Relaxed surfaces of PdSbO4 (I41md)

Miller indices refer to the conventional cell with roughly a = 6.6 Å, c = 6.3 Å. A slab's termination, or an adsorbate's site, needn't be the most stable one. Unless it was free, the lattice is the bulk crystal's, which may come from another functional.

A (100) slab (24 O, 6 Pd and 6 Sb atoms), relaxed in RPBE:
36
Lattice="6.377 0 0 0 6.8351 0 0 0 23.729" pbc="T T F"
O 3.13 3.418 7.154
O 6.318 3.418 7.182
O 1.587 1.285 8.222
O 1.587 5.55 8.222
Pd 6.351 0 8.255
O 4.686 1.267 8.272
Sb 4.729 3.418 8.346
O 4.686 5.568 8.272
Pd 1.563 3.418 8.425
Sb 3.117 0 8.576
O 3.212 3.418 9.735
O 6.289 3.418 9.769
O 6.337 0 10.543
O 3.066 0 10.567
Sb 1.466 0 11.864
Pd 4.818 0 11.864
O 1.524 2.107 11.864
O 4.784 2.109 11.864
Pd 3.199 3.418 11.864
Sb 6.33 3.418 11.864
O 1.524 4.728 11.864
O 4.784 4.726 11.864
O 3.066 0 13.162
O 6.337 0 13.186
O 3.212 3.418 13.994
O 6.289 3.418 13.96
Sb 3.117 0 15.153
Pd 1.563 3.418 15.304
Sb 4.729 3.418 15.383
Pd 6.351 0 15.474
O 1.587 1.285 15.507
O 4.686 1.267 15.457
O 1.587 5.55 15.507
O 4.686 5.568 15.457
O 6.318 3.418 16.547
O 3.13 3.418 16.575

A (100) slab with OH added as an adsorbate (1 H, 25 O, 6 Pd and 6 Sb atoms), relaxed in RPBE with the first 22 atoms held:
38
Lattice="6.377 0 0 0 6.8351 0 0 0 23.729" pbc="T T F"
O 3.13 3.418 5.904
O 6.318 3.418 5.932
Pd 6.351 0 7.005
O 1.587 1.285 6.972
O 4.686 1.267 7.022
O 1.587 5.55 6.972
O 4.686 5.568 7.022
Sb 4.729 3.418 7.096
Pd 1.563 3.418 7.175
Sb 3.117 0 7.326
O 3.212 3.418 8.485
O 6.289 3.418 8.519
O 3.066 0 9.317
O 6.337 0 9.293
Sb 1.466 0 10.614
Pd 4.818 0 10.614
O 1.524 2.107 10.614
O 4.784 2.109 10.614
Pd 3.199 3.418 10.614
Sb 6.33 3.418 10.614
O 1.524 4.728 10.614
O 4.784 4.726 10.614
O 3.06 6.821 11.92
O 6.32 6.819 11.912
O 3.208 3.449 12.68
O 6.288 3.456 12.662
O 1.528 1.322 13.954
O 4.719 1.303 13.964
Pd 1.545 3.415 13.966
Sb 3.111 0.01 14.102
Pd 6.329 0.002 14.078
Sb 4.731 3.417 14.069
O 1.547 5.523 14.092
O 4.691 5.536 14.076
O 3.11 3.352 15.235
O 6.34 3.396 15.226
O 3.137 0.074 16.071
H 2.966 0.995 16.346

A (100) slab with O2H added as an adsorbate (1 H, 26 O, 6 Pd and 6 Sb atoms), relaxed in RPBE with the first 22 atoms held:
39
Lattice="6.377 0 0 0 6.8351 0 0 0 23.729" pbc="T T F"
O 3.13 3.418 5.904
O 6.318 3.418 5.932
Pd 6.351 0 7.005
O 1.587 1.285 6.972
O 4.686 1.267 7.022
O 1.587 5.55 6.972
O 4.686 5.568 7.022
Sb 4.729 3.418 7.096
Pd 1.563 3.418 7.175
Sb 3.117 0 7.326
O 3.212 3.418 8.485
O 6.289 3.418 8.519
O 3.066 0 9.317
O 6.337 0 9.293
Sb 1.466 0 10.614
Pd 4.818 0 10.614
O 1.524 2.107 10.614
O 4.784 2.109 10.614
Pd 3.199 3.418 10.614
Sb 6.33 3.418 10.614
O 1.524 4.728 10.614
O 4.784 4.726 10.614
O 3.053 6.797 11.93
O 6.325 6.807 11.918
O 3.196 3.497 12.707
O 6.286 3.49 12.675
O 1.534 1.327 13.949
O 4.716 1.312 13.932
Sb 3.112 0.024 14.032
Pd 1.528 3.431 13.991
Pd 6.335 0.006 14.108
Sb 4.719 3.42 14.078
O 4.685 5.546 14.147
O 1.54 5.536 14.248
O 6.313 3.381 15.244
O 3.105 3.331 15.275
O 3.267 0.106 16.131
H 2.789 1.953 16.343
O 2.52 1.094 16.795

A (100) slab with O2H added as an adsorbate (1 H, 26 O, 6 Pd and 6 Sb atoms), relaxed in RPBE with the first 22 atoms held:
39
Lattice="6.377 0 0 0 6.8351 0 0 0 23.729" pbc="T T F"
O 3.13 3.418 5.904
O 6.318 3.418 5.932
Pd 6.351 0 7.005
O 1.587 1.285 6.972
O 4.686 1.267 7.022
O 1.587 5.55 6.972
O 4.686 5.568 7.022
Sb 4.729 3.418 7.096
Pd 1.563 3.418 7.175
Sb 3.117 0 7.326
O 3.212 3.418 8.485
O 6.289 3.418 8.519
O 3.066 0 9.317
O 6.337 0 9.293
Sb 1.466 0 10.614
Pd 4.818 0 10.614
O 1.524 2.107 10.614
O 4.784 2.109 10.614
Pd 3.199 3.418 10.614
Sb 6.33 3.418 10.614
O 1.524 4.728 10.614
O 4.784 4.726 10.614
O 3.063 6.813 11.878
O 6.372 6.799 11.958
O 3.195 3.506 12.715
O 6.279 3.457 12.706
Sb 3.108 0.004 13.868
O 4.647 1.302 14.019
Pd 1.562 3.435 14.021
Pd 6.345 0.037 14.143
O 1.594 1.319 14.079
Sb 4.706 3.433 14.105
O 1.586 5.568 14.226
O 4.662 5.573 14.167
O 3.119 3.404 15.302
O 6.288 3.364 15.292
O 6.16 0.161 16.167
H 0.241 1.967 16.463
O 0.607 1.079 16.764
